Relaxed structures from a DFT study of Al(CH3)2Cp adsorbed on Al-terminated γ-TiAl(110)

They can include metastable forms and reference structures, such as a clean host or a free molecule. Learned potentials proposed many of the starting structures, and made any amorphous part.

A slab (Al49C7H11Ti36), relaxed in rev-vdW-DF2 with the first 48 atoms held:
103
Lattice="12.1905 0 0 -4.0635 11.2331 0 0 0 25" pbc="T T F"
Al 0 1.404 6
Al 4.064 1.404 6
Al 8.127 1.404 6
Al 0 4.212 6
Al 4.064 4.212 6
Al 8.127 4.212 6
Al 0 7.021 6
Al 4.064 7.021 6
Al 8.127 7.021 6
Al 0 9.829 6
Al 4.064 9.829 6
Al 8.127 9.829 6
Ti 2.032 0 7.404
Ti 6.095 0 7.404
Ti 10.159 0 7.404
Ti 2.032 2.808 7.404
Ti 6.095 2.808 7.404
Ti 10.159 2.808 7.404
Ti -2.032 5.617 7.404
Ti 2.032 5.617 7.404
Ti 6.095 5.617 7.404
Ti -2.032 8.425 7.404
Ti 2.032 8.425 7.404
Ti 6.095 8.425 7.404
Al 0 1.404 8.808
Al 4.064 1.404 8.808
Al 8.127 1.404 8.808
Al 0 4.212 8.808
Al 4.064 4.212 8.808
Al 8.127 4.212 8.808
Al 0 7.021 8.808
Al 4.064 7.021 8.808
Al 8.127 7.021 8.808
Al 0 9.829 8.808
Al 4.064 9.829 8.808
Al 8.127 9.829 8.808
Ti 2.032 0 10.212
Ti 6.095 0 10.212
Ti 10.159 0 10.212
Ti 2.032 2.808 10.212
Ti 6.095 2.808 10.212
Ti 10.159 2.808 10.212
Ti -2.032 5.617 10.212
Ti 2.032 5.617 10.212
Ti 6.095 5.617 10.212
Ti -2.032 8.425 10.212
Ti 2.032 8.425 10.212
Ti 6.095 8.425 10.212
Al 8.127 1.42 11.618
Al 0.004 4.209 11.63
Al 4.056 4.205 11.62
Al 8.127 4.215 11.633
Al -0.003 7.028 11.627
Al 4.067 7.012 11.618
Al 8.125 7.024 11.638
Al -0.01 9.832 11.623
Al 4.07 9.829 11.611
Al 8.136 9.836 11.649
Al 0.013 1.396 11.656
Al 4.048 1.381 11.676
Ti 10.119 0.014 13.019
Ti 6.077 2.804 13.036
Ti 10.166 2.817 13.04
Ti -2.03 5.634 13.046
Ti 2.038 5.609 13.017
Ti 6.083 5.604 13.033
Ti 2.078 8.416 13.019
Ti 6.073 8.418 13.031
Ti 2.082 11.23 13.003
Ti 2.039 2.789 13.074
Ti -2.055 8.433 13.068
Ti -2.044 11.205 13.209
Al 0.01 4.231 14.331
Al 4.045 4.23 14.33
Al 0.028 7.024 14.322
Al 4.068 7.014 14.349
Al 0.12 9.782 14.289
Al 8.106 1.415 14.359
Al 8.119 4.205 14.355
Al 8.093 7.013 14.363
Al 4.065 9.835 14.358
Al 8.015 9.805 14.403
Al -0.022 1.415 14.503
Al 4.076 1.372 14.724
Al -1.936 10.582 15.843
H 10.604 1.989 16.53
C 4.491 1.562 16.694
C 11.396 1.287 16.786
H 5.42 2.147 16.783
H -1.334 8.308 16.944
H 0.179 9.218 16.875
H 6.224 10.574 16.936
C -0.907 9.32 17.048
C 0.537 1.628 17.11
H 0.98 2.622 17.059
C 7.15 11.129 17.068
H 4.659 0.602 17.208
H 3.701 2.112 17.233
C 1.206 0.454 17.548
C -3.834 10.619 17.553
H 8.525 9.605 17.912
H 2.141 0.463 18.108
H -1.016 9.631 18.102

A slab (Al49C7H11Ti36), relaxed in rev-vdW-DF2 with the first 48 atoms held:
103
Lattice="12.1905 0 0 -4.0635 11.2331 0 0 0 25" pbc="T T F"
Al 0 1.404 6
Al 4.064 1.404 6
Al 8.127 1.404 6
Al 0 4.212 6
Al 4.064 4.212 6
Al 8.127 4.212 6
Al 0 7.021 6
Al 4.064 7.021 6
Al 8.127 7.021 6
Al 0 9.829 6
Al 4.064 9.829 6
Al 8.127 9.829 6
Ti 2.032 0 7.404
Ti 6.095 0 7.404
Ti 10.159 0 7.404
Ti 2.032 2.808 7.404
Ti 6.095 2.808 7.404
Ti 10.159 2.808 7.404
Ti -2.032 5.617 7.404
Ti 2.032 5.617 7.404
Ti 6.095 5.617 7.404
Ti -2.032 8.425 7.404
Ti 2.032 8.425 7.404
Ti 6.095 8.425 7.404
Al 0 1.404 8.808
Al 4.064 1.404 8.808
Al 8.127 1.404 8.808
Al 0 4.212 8.808
Al 4.064 4.212 8.808
Al 8.127 4.212 8.808
Al 0 7.021 8.808
Al 4.064 7.021 8.808
Al 8.127 7.021 8.808
Al 0 9.829 8.808
Al 4.064 9.829 8.808
Al 8.127 9.829 8.808
Ti 2.032 0 10.212
Ti 6.095 0 10.212
Ti 10.159 0 10.212
Ti 2.032 2.808 10.212
Ti 6.095 2.808 10.212
Ti 10.159 2.808 10.212
Ti -2.032 5.617 10.212
Ti 2.032 5.617 10.212
Ti 6.095 5.617 10.212
Ti -2.032 8.425 10.212
Ti 2.032 8.425 10.212
Ti 6.095 8.425 10.212
Al 0.009 1.393 11.643
Al 4.054 1.396 11.638
Al -0.002 4.215 11.613
Al 4.068 4.217 11.622
Al 8.126 4.199 11.638
Al -0.004 7.025 11.627
Al 4.066 7.037 11.638
Al 8.129 7.018 11.622
Al -0.011 9.838 11.643
Al 8.136 9.835 11.641
Al 8.129 1.397 11.652
Al 4.065 9.835 11.656
Ti 2.028 2.818 13.006
Ti 2.045 5.629 13.019
Ti 6.088 5.615 13.032
Ti 10.152 5.607 13.027
Ti -2.027 8.435 13.049
Ti 10.196 -0.001 13.091
Ti 6.069 2.796 13.063
Ti 10.19 2.793 13.063
Ti 1.994 8.446 13.072
Ti 6.134 8.439 13.072
Ti -2.044 11.229 13.128
Ti 2.002 11.231 13.089
Al 0.015 4.225 14.306
Al 4.055 4.228 14.337
Al -0.008 6.995 14.335
Al 8.128 6.982 14.32
Al 4.034 1.428 14.377
Al 8.132 1.399 14.377
Al 8.128 4.194 14.35
Al 4.062 7.038 14.354
Al 4.065 9.831 14.387
Al 0.029 1.427 14.469
Al 0.032 9.82 14.537
Al 8.092 9.8 14.498
Al -2.047 10.705 15.915
H 0.609 9.196 16.557
H 7.569 9.25 16.591
H 9.102 8.418 16.831
C 8.652 9.421 16.757
C -0.289 9.798 16.796
H -0.196 3.514 16.994
H 2.422 4.16 17.02
C 0.633 2.814 17.11
C 2.02 3.158 17.162
C 0.5 1.445 17.32
C 2.748 2.008 17.408
H -0.873 9.119 17.442
H 0.091 10.638 17.398
C 1.836 0.882 17.482
H 11.754 0.903 17.452
H 3.827 1.951 17.553
H -3.528 9.887 17.758
H 2.008 0.113 18.247

A slab (Al49C7H11Ti36), relaxed in rev-vdW-DF2 with the first 48 atoms held:
103
Lattice="12.1905 0 0 -4.0635 11.2331 0 0 0 25" pbc="T T F"
Al 0 1.404 6
Al 4.064 1.404 6
Al 8.127 1.404 6
Al 0 4.212 6
Al 4.064 4.212 6
Al 8.127 4.212 6
Al 0 7.021 6
Al 4.064 7.021 6
Al 8.127 7.021 6
Al 0 9.829 6
Al 4.064 9.829 6
Al 8.127 9.829 6
Ti 2.032 0 7.404
Ti 6.095 0 7.404
Ti 10.159 0 7.404
Ti 2.032 2.808 7.404
Ti 6.095 2.808 7.404
Ti 10.159 2.808 7.404
Ti -2.032 5.617 7.404
Ti 2.032 5.617 7.404
Ti 6.095 5.617 7.404
Ti -2.032 8.425 7.404
Ti 2.032 8.425 7.404
Ti 6.095 8.425 7.404
Al 0 1.404 8.808
Al 4.064 1.404 8.808
Al 8.127 1.404 8.808
Al 0 4.212 8.808
Al 4.064 4.212 8.808
Al 8.127 4.212 8.808
Al 0 7.021 8.808
Al 4.064 7.021 8.808
Al 8.127 7.021 8.808
Al 0 9.829 8.808
Al 4.064 9.829 8.808
Al 8.127 9.829 8.808
Ti 2.032 0 10.212
Ti 6.095 0 10.212
Ti 10.159 0 10.212
Ti 2.032 2.808 10.212
Ti 6.095 2.808 10.212
Ti 10.159 2.808 10.212
Ti -2.032 5.617 10.212
Ti 2.032 5.617 10.212
Ti 6.095 5.617 10.212
Ti -2.032 8.425 10.212
Ti 2.032 8.425 10.212
Ti 6.095 8.425 10.212
Al 0.005 1.406 11.625
Al 4.056 1.389 11.628
Al 8.133 1.406 11.631
Al 0.002 4.22 11.637
Al 4.059 4.202 11.617
Al 8.13 4.216 11.629
Al -0.009 7.028 11.649
Al 4.059 7.02 11.611
Al 8.136 7.023 11.622
Al 4.068 9.844 11.618
Al -0.016 9.818 11.658
Al 8.139 9.81 11.674
Ti 10.18 0.005 13.037
Ti 2.044 2.797 13.024
Ti 6.085 2.799 13.026
Ti 10.159 2.824 13.047
Ti 2.059 5.613 13.031
Ti 6.05 5.603 13.02
Ti 2.076 8.438 13.02
Ti 6.05 8.422 13.002
Ti 2.034 11.23 13.04
Ti -2.015 5.624 13.068
Ti -2.055 11.213 13.077
Ti -2.03 8.396 13.207
Al 0.019 1.435 14.333
Al 4.057 1.404 14.33
Al 8.098 4.204 14.326
Al 8.003 6.973 14.291
Al 8.133 1.4 14.355
Al 0.033 4.218 14.355
Al 4.059 4.202 14.352
Al 0.11 6.996 14.402
Al 4.068 7.026 14.358
Al 4.095 9.838 14.361
Al 0.019 9.832 14.497
Al 8.113 9.803 14.729
Al -2.135 7.764 15.839
H 1.609 10.353 16.535
C 7.709 9.995 16.701
C 0.806 9.663 16.791
H 6.775 10.572 16.794
H 9.438 5.497 16.946
H 7.924 6.408 16.86
H 1.883 7.698 16.936
C 9.009 6.51 17.04
C 0.966 8.268 17.065
C -0.52 10.024 17.111
H -0.947 11.025 17.066
H 7.555 9.036 17.223
H -3.692 10.556 17.228
C -0.25 7.775 17.545
C -1.209 8.858 17.544
H -0.433 6.762 17.9
H 9.111 6.829 18.092
H -2.146 8.881 18.101

A slab (Al49C7H11Ti36), relaxed in rev-vdW-DF2 with the first 48 atoms held:
103
Lattice="12.1905 0 0 -4.0635 11.2331 0 0 0 25" pbc="T T F"
Al 0 1.404 6
Al 4.064 1.404 6
Al 8.127 1.404 6
Al 0 4.212 6
Al 4.064 4.212 6
Al 8.127 4.212 6
Al 0 7.021 6
Al 4.064 7.021 6
Al 8.127 7.021 6
Al 0 9.829 6
Al 4.064 9.829 6
Al 8.127 9.829 6
Ti 2.032 0 7.404
Ti 6.095 0 7.404
Ti 10.159 0 7.404
Ti 2.032 2.808 7.404
Ti 6.095 2.808 7.404
Ti 10.159 2.808 7.404
Ti -2.032 5.617 7.404
Ti 2.032 5.617 7.404
Ti 6.095 5.617 7.404
Ti -2.032 8.425 7.404
Ti 2.032 8.425 7.404
Ti 6.095 8.425 7.404
Al 0 1.404 8.808
Al 4.064 1.404 8.808
Al 8.127 1.404 8.808
Al 0 4.212 8.808
Al 4.064 4.212 8.808
Al 8.127 4.212 8.808
Al 0 7.021 8.808
Al 4.064 7.021 8.808
Al 8.127 7.021 8.808
Al 0 9.829 8.808
Al 4.064 9.829 8.808
Al 8.127 9.829 8.808
Ti 2.032 0 10.212
Ti 6.095 0 10.212
Ti 10.159 0 10.212
Ti 2.032 2.808 10.212
Ti 6.095 2.808 10.212
Ti 10.159 2.808 10.212
Ti -2.032 5.617 10.212
Ti 2.032 5.617 10.212
Ti 6.095 5.617 10.212
Ti -2.032 8.425 10.212
Ti 2.032 8.425 10.212
Ti 6.095 8.425 10.212
Al -0.003 1.375 11.618
Al -0.002 4.209 11.601
Al 4.064 4.203 11.646
Al 8.129 4.222 11.622
Al 0.003 7.039 11.606
Al 4.06 7.01 11.638
Al 8.123 7.022 11.64
Al 4.051 9.824 11.631
Al 8.128 9.824 11.638
Al 0.011 9.855 11.636
Al 4.079 1.428 11.664
Al 8.126 1.404 11.654
Ti 1.952 2.788 13.024
Ti 10.206 2.794 12.985
Ti -1.975 5.646 12.997
Ti 1.971 5.625 13.007
Ti -1.989 8.448 13.035
Ti 1.995 8.447 13.021
Ti 6.073 11.21 13.038
Ti 2.081 0.015 13.083
Ti 6.109 0.04 13.093
Ti 6.15 2.822 13.086
Ti 6.087 5.594 13.088
Ti 6.082 8.402 13.056
Al -0.021 4.205 14.346
Al 3.892 4.241 14.333
Al 8.302 4.274 14.302
Al -0.004 7.023 14.333
Al 4.008 7.011 14.349
Al 8.169 7.031 14.344
Al 8.137 9.825 14.348
Al -0.041 1.381 14.358
Al 4.017 9.797 14.351
Al 3.976 1.46 14.564
Al -0.004 9.84 14.551
Al 8.234 1.43 14.72
Al 6.117 3.454 15.592
H 5.913 0.421 16.75
C 8.672 1.367 16.69
C 4.858 0.165 16.799
H 9.505 0.655 16.812
C 0.268 10.073 16.778
C 3.772 1.069 16.929
H 0.871 9.175 16.925
H -1.844 9.34 17.046
C -1.154 10.179 16.991
C 2.575 0.292 17.066
H 9.019 2.347 17.057
H 1.572 0.698 17.183
H 3.856 2.129 17.165
H 7.854 1.034 17.349
C 6.111 3.718 17.549
H 5.225 4.286 17.872
H 7.003 4.288 17.853
H 6.125 2.762 18.093

A slab (Al49C7H11Ti36), relaxed in rev-vdW-DF2 with the first 48 atoms held:
103
Lattice="12.1905 0 0 -4.0635 11.2331 0 0 0 25" pbc="T T F"
Al 0 1.404 6
Al 4.064 1.404 6
Al 8.127 1.404 6
Al 0 4.212 6
Al 4.064 4.212 6
Al 8.127 4.212 6
Al 0 7.021 6
Al 4.064 7.021 6
Al 8.127 7.021 6
Al 0 9.829 6
Al 4.064 9.829 6
Al 8.127 9.829 6
Ti 2.032 0 7.404
Ti 6.095 0 7.404
Ti 10.159 0 7.404
Ti 2.032 2.808 7.404
Ti 6.095 2.808 7.404
Ti 10.159 2.808 7.404
Ti -2.032 5.617 7.404
Ti 2.032 5.617 7.404
Ti 6.095 5.617 7.404
Ti -2.032 8.425 7.404
Ti 2.032 8.425 7.404
Ti 6.095 8.425 7.404
Al 0 1.404 8.808
Al 4.064 1.404 8.808
Al 8.127 1.404 8.808
Al 0 4.212 8.808
Al 4.064 4.212 8.808
Al 8.127 4.212 8.808
Al 0 7.021 8.808
Al 4.064 7.021 8.808
Al 8.127 7.021 8.808
Al 0 9.829 8.808
Al 4.064 9.829 8.808
Al 8.127 9.829 8.808
Ti 2.032 0 10.212
Ti 6.095 0 10.212
Ti 10.159 0 10.212
Ti 2.032 2.808 10.212
Ti 6.095 2.808 10.212
Ti 10.159 2.808 10.212
Ti -2.032 5.617 10.212
Ti 2.032 5.617 10.212
Ti 6.095 5.617 10.212
Ti -2.032 8.425 10.212
Ti 2.032 8.425 10.212
Ti 6.095 8.425 10.212
Al 0.005 1.418 11.611
Al 0.005 4.221 11.626
Al 4.07 4.211 11.629
Al 8.119 4.199 11.62
Al 0.003 7.029 11.634
Al 4.066 7.026 11.632
Al 8.123 7.005 11.623
Al 0.006 9.834 11.627
Al 4.056 9.839 11.639
Al 8.124 9.822 11.611
Al 4.072 1.394 11.674
Al 8.112 1.394 11.663
Ti 10.214 0.01 13.017
Ti 2.035 2.82 13.025
Ti 10.176 2.809 13.029
Ti 2.034 5.641 13.043
Ti 6.102 5.591 13.03
Ti 10.154 5.608 13.033
Ti -2.072 8.412 13.027
Ti 6.127 8.416 13.027
Ti -2.082 11.228 12.999
Ti 6.075 2.774 13.125
Ti 2.04 8.45 13.058
Ti 6.078 0.003 13.188
Al 4.066 4.243 14.342
Al 8.119 4.21 14.318
Al -0.02 7.028 14.346
Al -0.099 9.798 14.304
Al 4.166 9.806 14.33
Al 0.026 1.418 14.358
Al 0.008 4.215 14.358
Al 4.09 7.031 14.35
Al 8.124 7.001 14.356
Al 8.131 9.833 14.36
Al 8.244 1.389 14.569
Al 3.944 1.389 14.738
Al 2.032 10.857 15.834
H 9.744 1.123 16.677
C 3.391 1.556 16.676
H 2.351 1.919 16.671
C 8.698 1.409 16.792
H 8.82 3.645 16.82
C 8.238 2.745 17.026
H 1.704 8.611 17.043
H 3.409 0.608 17.239
H 4.004 2.294 17.216
H 0.184 9.507 17.171
C 1.281 9.615 17.215
C 7.683 0.532 17.332
C 6.964 2.697 17.602
H 3.805 10.722 17.602
C 6.629 1.344 17.822
H 6.331 3.554 17.826
H 1.53 9.916 18.246
H 5.72 0.989 18.301

A slab (Al49C7H11Ti36), relaxed in rev-vdW-DF2 with the first 48 atoms held:
103
Lattice="12.1905 0 0 -4.0635 11.2331 0 0 0 25" pbc="T T F"
Al 0 1.404 6
Al 4.064 1.404 6
Al 8.127 1.404 6
Al 0 4.212 6
Al 4.064 4.212 6
Al 8.127 4.212 6
Al 0 7.021 6
Al 4.064 7.021 6
Al 8.127 7.021 6
Al 0 9.829 6
Al 4.064 9.829 6
Al 8.127 9.829 6
Ti 2.032 0 7.404
Ti 6.095 0 7.404
Ti 10.159 0 7.404
Ti 2.032 2.808 7.404
Ti 6.095 2.808 7.404
Ti 10.159 2.808 7.404
Ti -2.032 5.617 7.404
Ti 2.032 5.617 7.404
Ti 6.095 5.617 7.404
Ti -2.032 8.425 7.404
Ti 2.032 8.425 7.404
Ti 6.095 8.425 7.404
Al 0 1.404 8.808
Al 4.064 1.404 8.808
Al 8.127 1.404 8.808
Al 0 4.212 8.808
Al 4.064 4.212 8.808
Al 8.127 4.212 8.808
Al 0 7.021 8.808
Al 4.064 7.021 8.808
Al 8.127 7.021 8.808
Al 0 9.829 8.808
Al 4.064 9.829 8.808
Al 8.127 9.829 8.808
Ti 2.032 0 10.212
Ti 6.095 0 10.212
Ti 10.159 0 10.212
Ti 2.032 2.808 10.212
Ti 6.095 2.808 10.212
Ti 10.159 2.808 10.212
Ti -2.032 5.617 10.212
Ti 2.032 5.617 10.212
Ti 6.095 5.617 10.212
Ti -2.032 8.425 10.212
Ti 2.032 8.425 10.212
Ti 6.095 8.425 10.212
Al 0.013 1.399 11.648
Al 4.05 1.397 11.64
Al 8.125 1.405 11.633
Al -0.001 4.207 11.636
Al 4.064 4.217 11.622
Al 8.127 4.209 11.632
Al -0.004 7.019 11.623
Al 4.064 7.027 11.633
Al 8.129 7.025 11.635
Al -0.015 9.837 11.646
Al 4.06 9.828 11.633
Al 8.142 9.836 11.649
Ti 6.091 0 13.046
Ti 10.153 -0.001 13.043
Ti 2.031 2.813 13.042
Ti 6.081 2.808 13.046
Ti 2.037 5.617 13.029
Ti 6.101 5.624 13.034
Ti 10.149 5.612 13.034
Ti -2.033 8.423 13.05
Ti 2.009 8.429 13.049
Ti 10.164 2.8 13.052
Ti 6.108 8.435 13.051
Ti 2.03 0.002 13.171
Al 4.069 4.246 14.324
Al -0.005 6.989 14.324
Al 0.011 1.417 14.447
Al 8.113 1.401 14.364
Al 4.113 1.452 14.434
Al -0.001 4.21 14.354
Al 8.124 4.204 14.355
Al 4.064 7.036 14.352
Al 8.128 7.016 14.357
Al 4.048 9.831 14.363
Al 0.047 9.788 14.484
Al 8.14 9.822 14.462
Al 2.532 0.019 15.951
H 0.731 9.228 16.548
H 4.7 1.952 16.59
H 6.306 9.859 16.644
H 10.41 1.324 16.735
C -0.266 9.668 16.739
C 3.665 1.609 16.779
C 11.256 0.674 16.948
H 3.043 2.514 16.861
C 7.172 10.469 16.893
H -0.931 8.823 16.978
C 8.419 9.997 17.291
C 0.32 1.078 17.385
H 8.702 8.952 17.413
H 0.635 2.103 17.574
C -2.913 11.134 17.557
H -0.086 10.256 17.656
H 3.747 1.152 17.783
H -2.139 11.089 18.33
